Relaxed structures: In0.5625Al0.1875Ga0.25As0.625P0.375/In0.625Al0.125Ga0.25As on InP(001)

Each layer is strained to the substrate's lattice, and an alloy is one quasirandom cell.

A superlattice of the two layers (Al8As40Ga12In28P8), relaxed in r2SCAN:
96
Lattice="8.3226 0 0 0 8.3226 0 0 0 35.1301" pbc="T T T"
Al 0.013 4.186 0.63
In 4.135 4.179 0.661
In 4.221 8.303 0.668
In 8.263 8.309 0.661
P 1.969 4.25 2.038
As 6.344 4.16 2.057
P 6.242 0.003 2.198
As 2.08 8.231 2.186
Ga 2.055 6.144 3.521
In 6.255 2.087 3.638
In 2.053 2.169 3.563
In 6.246 6.237 3.628
As 0.128 6.143 5.041
As 4.019 6.143 5.03
As 0.018 2.165 5.192
As 4.131 2.175 5.157
Al 0.032 4.203 6.532
Ga 4.112 4.197 6.54
In 0.083 8.267 6.572
In 4.064 8.286 6.591
As 6.245 4.295 7.839
As 2.065 4.172 7.961
As 6.255 8.214 8.043
P 2.052 8.317 8.156
Ga 2.023 2.079 9.36
In 6.31 2.154 9.378
Ga 2.066 6.246 9.376
Al 6.26 6.19 9.408
P 4.152 6.229 10.597
As 4.048 2.083 10.72
P 0.017 6.13 10.692
P 0.135 2.192 10.811
Al 0.105 4.205 12.134
In 0.017 8.284 12.129
In 4.064 4.241 12.165
In 4.152 8.234 12.166
As 6.344 4.168 13.451
P 1.981 4.286 13.646
P 6.254 8.309 13.579
As 2.07 8.2 13.755
In 6.238 2.078 15.015
In 6.251 6.235 15.042
In 2.073 2.154 15.093
Ga 2.06 6.161 15.138
As 4.189 2.085 16.642
As 8.284 2.163 16.617
As 0.053 6.149 16.563
As 4.1 6.222 16.569
Ga 4.189 4.17 17.976
Ga 8.278 4.168 18.004
Al 4.174 8.303 17.965
In 8.294 8.304 18.055
As 2.08 4.158 19.267
As 6.224 4.183 19.436
As 2.207 8.319 19.391
As 6.1 8.304 19.527
In 2.119 2.119 20.88
Ga 6.194 2.113 20.855
In 2.123 6.197 20.883
Al 6.2 6.216 20.886
As 8.217 2.078 22.26
As 8.225 6.243 22.269
As 4.26 2.181 22.388
As 4.262 6.136 22.396
Ga 4.207 4.159 23.845
In 8.298 4.159 23.844
In 8.289 0.001 23.851
In 4.195 8.322 23.862
As 2.2 4.16 25.274
As 6.139 4.162 25.33
As 2.08 0.001 25.4
As 6.244 8.321 25.458
In 2.137 2.122 26.936
In 6.201 2.125 26.947
In 2.137 6.201 26.939
In 6.202 6.198 26.952
As 8.321 2.203 28.446
As 8.321 6.124 28.455
As 4.179 2.075 28.599
As 4.182 6.252 28.607
In 8.28 0.007 29.877
Ga 4.192 4.159 29.942
Ga 8.295 4.158 29.913
Al 4.208 0.008 29.976
As 2.073 4.161 31.213
As 2.151 0.006 31.282
As 6.253 4.164 31.368
As 6.185 0.012 31.481
In 2.071 2.102 32.808
Ga 6.254 2.128 32.83
In 2.072 6.227 32.799
Al 6.256 6.215 32.799
As 4.247 2.088 34.249
As 4.266 6.235 34.209
As 8.243 2.178 34.319
As 8.224 6.151 34.28
